Relaxed structures: R-3m Sb2Te3(0001) on P21/m HfS3(001)

7 cells of Sb2Te3(0001) on 6 of HfS3(001), with [10-10] along [010]; the film is strained by +2.0% and −3.2% in the plane and +0.6% along its normal. The learned potential PET-MAD placed the film on the substrate, for up to three pairs of terminations. DFT then relaxed up to 6 Å on each side of the interface, with the rest of the substrate held and the rest of the film rigid, and the same atoms of each slab alone.

The interface (36 Hf, 108 S, 42 Sb and 63 Te atoms), relaxed in r2SCAN+rVV10:
249
Lattice="-7.1818 0 0 -3.5909 -15.2871 0 0 0 69.12" pbc="T T F"
S -9.88 -13.37 6.971
S -6.289 -13.37 6.971
S -6.282 -10.351 6.961
S -2.692 -10.351 6.961
S -6.289 -8.275 6.971
S -2.698 -8.275 6.971
S -6.282 -5.255 6.961
S -2.692 -5.255 6.961
S -6.289 -3.179 6.971
S -2.698 -3.179 6.971
S -6.282 -0.159 6.961
S -2.692 -0.159 6.961
Hf -8.081 -14.41 8.52
Hf -4.49 -14.41 8.52
Hf -8.081 -9.314 8.52
Hf -4.49 -9.314 8.52
Hf -8.081 -4.219 8.52
Hf -4.49 -4.219 8.52
S -8.081 -11.862 9.42
S -4.49 -11.862 9.42
S -8.081 -6.766 9.42
S -4.49 -6.766 9.42
S -4.49 -1.671 9.42
S -0.899 -1.671 9.42
S -9.876 -14.413 10.368
S -6.285 -14.413 10.368
S -6.285 -9.317 10.368
S -2.694 -9.317 10.368
S -6.285 -4.221 10.368
S -2.694 -4.221 10.368
Hf -9.875 -11.864 11.265
Hf -6.284 -11.864 11.265
Hf -6.284 -6.768 11.265
Hf -2.693 -6.768 11.265
Hf -6.284 -1.672 11.265
Hf -2.693 -1.672 11.265
S -8.079 -12.908 12.81
S -4.489 -12.908 12.81
S -8.079 -10.835 12.826
S -4.489 -10.835 12.826
S -8.079 -7.812 12.81
S -4.489 -7.812 12.81
S -8.079 -5.739 12.826
S -4.489 -5.739 12.826
S -4.489 -2.716 12.81
S -0.898 -2.716 12.81
S -4.489 -0.643 12.826
S -0.898 -0.643 12.826
S -9.875 -14.262 15.868
S -6.284 -14.262 15.868
S -9.875 -12.19 15.884
S -6.284 -12.19 15.884
S -6.284 -9.167 15.868
S -2.693 -9.167 15.868
S -6.284 -7.094 15.884
S -2.693 -7.094 15.884
S -6.284 -4.071 15.868
S -2.693 -4.071 15.868
S -6.284 -1.998 15.884
S -2.693 -1.998 15.884
Hf -8.079 -13.233 17.429
Hf -4.489 -13.233 17.429
Hf -8.079 -8.138 17.429
Hf -4.489 -8.138 17.429
Hf -4.489 -3.042 17.429
Hf -0.898 -3.042 17.429
S -8.079 -10.685 18.331
S -4.489 -10.685 18.331
S -8.079 -5.589 18.331
S -4.489 -5.589 18.331
S -4.489 -0.493 18.331
S -0.898 -0.493 18.331
S -9.875 -13.234 19.282
S -6.284 -13.234 19.282
S -6.284 -8.138 19.282
S -2.693 -8.138 19.282
S -6.284 -3.043 19.282
S -2.693 -3.043 19.282
Hf -6.284 -10.685 20.184
Hf -2.693 -10.685 20.184
Hf -6.284 -5.589 20.184
Hf -2.693 -5.589 20.184
Hf -6.284 -0.494 20.184
Hf -2.693 -0.494 20.184
S -8.079 -14.752 21.744
S -4.489 -14.752 21.744
S -8.079 -11.729 21.729
S -4.489 -11.729 21.729
S -8.079 -9.656 21.744
S -4.489 -9.656 21.744
S -8.079 -6.633 21.729
S -4.489 -6.633 21.729
S -8.079 -4.561 21.744
S -4.489 -4.561 21.744
S -4.489 -1.538 21.729
S -0.898 -1.538 21.729
S -9.875 -13.084 24.787
S -6.284 -13.084 24.787
S -6.284 -11.011 24.802
S -2.693 -11.011 24.802
S -6.284 -7.988 24.787
S -2.693 -7.988 24.787
S -6.284 -5.915 24.802
S -2.693 -5.915 24.802
S -6.284 -2.892 24.787
S -2.693 -2.892 24.787
S -6.284 -0.82 24.802
S -2.693 -0.82 24.802
Hf -8.079 -12.055 26.348
Hf -4.489 -12.055 26.348
Hf -8.079 -6.959 26.348
Hf -4.489 -6.959 26.348
Hf -4.489 -1.864 26.348
Hf -0.898 -1.864 26.348
S -8.079 -14.602 27.25
S -4.488 -14.602 27.25
S -8.077 -9.506 27.251
S -4.489 -9.506 27.25
S -8.077 -4.411 27.25
S -4.489 -4.411 27.25
S -9.874 -12.053 28.204
S -6.284 -12.056 28.204
S -6.283 -6.959 28.205
S -2.693 -6.959 28.204
S -6.284 -1.862 28.204
S -2.692 -1.865 28.204
Hf -9.874 -14.595 29.107
Hf -6.283 -14.61 29.107
Hf -6.283 -9.51 29.109
Hf -2.692 -9.503 29.105
Hf -6.282 -4.407 29.108
Hf -2.692 -4.415 29.105
S -8.067 -13.564 30.664
S -4.5 -13.563 30.662
S -8.086 -10.547 30.662
S -4.478 -10.546 30.663
S -8.076 -8.468 30.664
S -4.49 -8.467 30.664
S -8.074 -5.451 30.662
S -4.489 -5.452 30.662
S -4.478 -3.373 30.664
S -0.906 -3.372 30.662
S -4.499 -0.356 30.661
S -0.884 -0.355 30.663
Te -9.86 -13.536 33.944
Te -6.271 -11.366 33.925
Te -2.673 -9.174 33.943
Te -6.268 -6.981 33.911
Te -2.673 -4.79 33.945
Te -6.272 -2.599 33.927
Te -2.679 -0.429 33.944
Sb -5.109 -13.535 35.636
Sb -8.695 -11.351 35.636
Sb -5.115 -9.168 35.618
Sb -8.694 -6.983 35.628
Sb -5.115 -4.798 35.619
Sb -1.514 -2.614 35.637
Sb -5.109 -0.431 35.637
Te -7.576 -13.536 37.632
Te -3.986 -11.345 37.623
Te -7.574 -9.166 37.623
Te -3.986 -6.983 37.611
Te -7.575 -4.799 37.623
Te -3.986 -2.62 37.624
Te -0.394 -0.429 37.632
Sb -10.053 -13.532 39.615
Sb -6.463 -11.348 39.615
Sb -2.872 -9.164 39.615
Sb -6.463 -6.98 39.615
Sb -2.872 -4.796 39.615
Sb -6.463 -2.612 39.615
Sb -2.872 -0.429 39.615
Te -5.292 -13.535 41.326
Te -8.883 -11.351 41.326
Te -5.292 -9.167 41.326
Te -1.701 -6.984 41.326
Te -5.292 -4.8 41.326
Te -1.701 -2.616 41.326
Te -5.292 -0.432 41.326
Te -7.577 -13.532 44.376
Te -3.986 -11.348 44.376
Te -7.577 -9.164 44.376
Te -3.986 -6.98 44.376
Te -7.577 -4.797 44.376
Te -3.986 -2.613 44.376
Te -0.395 -0.429 44.376
Sb -9.998 -13.531 46.085
Sb -6.407 -11.347 46.085
Sb -2.817 -9.164 46.085
Sb -6.407 -6.98 46.085
Sb -2.817 -4.796 46.085
Sb -6.408 -2.612 46.085
Sb -2.817 -0.428 46.085
Te -5.238 -13.533 48.07
Te -8.829 -11.349 48.07
Te -5.238 -9.165 48.07
Te -1.648 -6.981 48.07
Te -5.238 -4.798 48.07
Te -1.647 -2.614 48.07
Te -5.238 -0.43 48.07
Sb -7.659 -13.532 50.055
Sb -4.069 -11.348 50.055
Sb -7.659 -9.164 50.055
Sb -4.069 -6.98 50.055
Sb -7.659 -4.796 50.055
Sb -4.069 -2.612 50.055
Sb -0.478 -0.429 50.055
Te -10.08 -13.535 51.766
Te -6.489 -11.351 51.766
Te -2.898 -9.167 51.766
Te -6.489 -6.984 51.766
Te -2.898 -4.8 51.766
Te -6.489 -2.616 51.766
Te -2.898 -0.432 51.766
Te -5.183 -13.532 54.816
Te -8.774 -11.348 54.816
Te -5.183 -9.164 54.816
Te -8.774 -6.98 54.816
Te -5.183 -4.797 54.816
Te -1.592 -2.613 54.816
Te -5.183 -0.429 54.816
Sb -7.604 -13.531 56.525
Sb -4.014 -11.347 56.525
Sb -7.604 -9.164 56.525
Sb -4.014 -6.98 56.525
Sb -7.604 -4.796 56.525
Sb -4.014 -2.612 56.525
Sb -0.423 -0.428 56.525
Te -10.072 -13.531 58.504
Te -6.481 -11.347 58.504
Te -2.89 -9.163 58.504
Te -6.481 -6.98 58.504
Te -2.89 -4.796 58.504
Te -6.481 -2.612 58.504
Te -2.89 -0.428 58.504
Sb -5.34 -13.528 60.489
Sb -8.931 -11.344 60.489
Sb -5.34 -9.16 60.489
Sb -1.749 -6.976 60.489
Sb -5.34 -4.793 60.489
Sb -1.749 -2.609 60.489
Sb -5.34 -0.425 60.489
Te -7.778 -13.534 62.19
Te -4.187 -11.35 62.19
Te -7.778 -9.166 62.19
Te -4.187 -6.982 62.19
Te -7.778 -4.798 62.19
Te -4.187 -2.615 62.19
Te -0.596 -0.431 62.19

The strained slab of R-3m Sb2Te3(0001) alone (42 Sb and 63 Te atoms), relaxed in r2SCAN+rVV10:
105
Lattice="-7.1818 0 0 -3.5909 -15.2871 0 0 0 43.2" pbc="T T F"
Te -9.858 -13.536 7.479
Te -6.268 -11.353 7.479
Te -2.677 -9.169 7.479
Te -6.268 -6.985 7.479
Te -2.677 -4.801 7.479
Te -6.268 -2.617 7.479
Te -2.677 -0.433 7.479
Sb -5.111 -13.536 9.18
Sb -8.702 -11.352 9.18
Sb -5.111 -9.168 9.18
Sb -8.702 -6.984 9.18
Sb -5.111 -4.801 9.18
Sb -1.52 -2.617 9.18
Sb -5.111 -0.433 9.18
Te -7.565 -13.534 11.165
Te -3.974 -11.35 11.165
Te -7.565 -9.166 11.165
Te -3.974 -6.982 11.165
Te -7.565 -4.798 11.165
Te -3.974 -2.615 11.165
Te -0.383 -0.431 11.165
Sb -10.032 -13.533 13.145
Sb -6.442 -11.349 13.145
Sb -2.851 -9.165 13.145
Sb -6.442 -6.982 13.145
Sb -2.851 -4.798 13.145
Sb -6.442 -2.614 13.145
Sb -2.851 -0.43 13.145
Te -5.271 -13.536 14.856
Te -8.862 -11.352 14.856
Te -5.271 -9.169 14.856
Te -1.68 -6.985 14.856
Te -5.271 -4.801 14.856
Te -1.68 -2.617 14.856
Te -5.271 -0.433 14.856
Te -7.556 -13.533 17.907
Te -3.965 -11.349 17.907
Te -7.556 -9.166 17.907
Te -3.965 -6.982 17.907
Te -7.556 -4.798 17.907
Te -3.965 -2.614 17.907
Te -0.374 -0.43 17.907
Sb -9.977 -13.533 19.616
Sb -6.387 -11.349 19.616
Sb -2.796 -9.165 19.616
Sb -6.387 -6.981 19.616
Sb -2.796 -4.797 19.616
Sb -6.387 -2.613 19.616
Sb -2.796 -0.429 19.616
Te -5.218 -13.534 21.6
Te -8.808 -11.35 21.6
Te -5.218 -9.166 21.6
Te -8.808 -6.983 21.6
Te -5.218 -4.799 21.6
Te -1.627 -2.615 21.6
Te -5.218 -0.431 21.6
Sb -7.639 -13.533 23.586
Sb -4.048 -11.349 23.586
Sb -7.639 -9.165 23.586
Sb -4.048 -6.982 23.586
Sb -7.639 -4.798 23.586
Sb -4.048 -2.614 23.586
Sb -0.457 -0.43 23.586
Te -10.059 -13.536 25.296
Te -6.468 -11.352 25.296
Te -2.877 -9.169 25.296
Te -6.468 -6.985 25.296
Te -2.877 -4.801 25.296
Te -6.468 -2.617 25.296
Te -2.877 -0.433 25.296
Te -5.162 -13.533 28.347
Te -8.753 -11.349 28.347
Te -5.162 -9.166 28.347
Te -8.753 -6.982 28.347
Te -5.162 -4.798 28.347
Te -1.571 -2.614 28.347
Te -5.162 -0.43 28.347
Sb -7.584 -13.533 30.056
Sb -3.993 -11.349 30.056
Sb -7.584 -9.165 30.056
Sb -3.993 -6.981 30.056
Sb -7.584 -4.797 30.056
Sb -3.993 -2.613 30.056
Sb -0.402 -0.429 30.056
Te -10.051 -13.532 32.035
Te -6.46 -11.348 32.035
Te -2.869 -9.165 32.035
Te -6.46 -6.981 32.035
Te -2.869 -4.797 32.035
Te -6.46 -2.613 32.035
Te -2.869 -0.429 32.035
Sb -5.319 -13.529 34.019
Sb -8.91 -11.345 34.019
Sb -5.319 -9.162 34.019
Sb -1.728 -6.978 34.019
Sb -5.319 -4.794 34.019
Sb -1.728 -2.61 34.019
Sb -5.319 -0.426 34.019
Te -7.757 -13.535 35.721
Te -4.166 -11.351 35.721
Te -7.757 -9.167 35.721
Te -4.166 -6.983 35.721
Te -7.757 -4.8 35.721
Te -4.166 -2.616 35.721
Te -0.575 -0.432 35.721
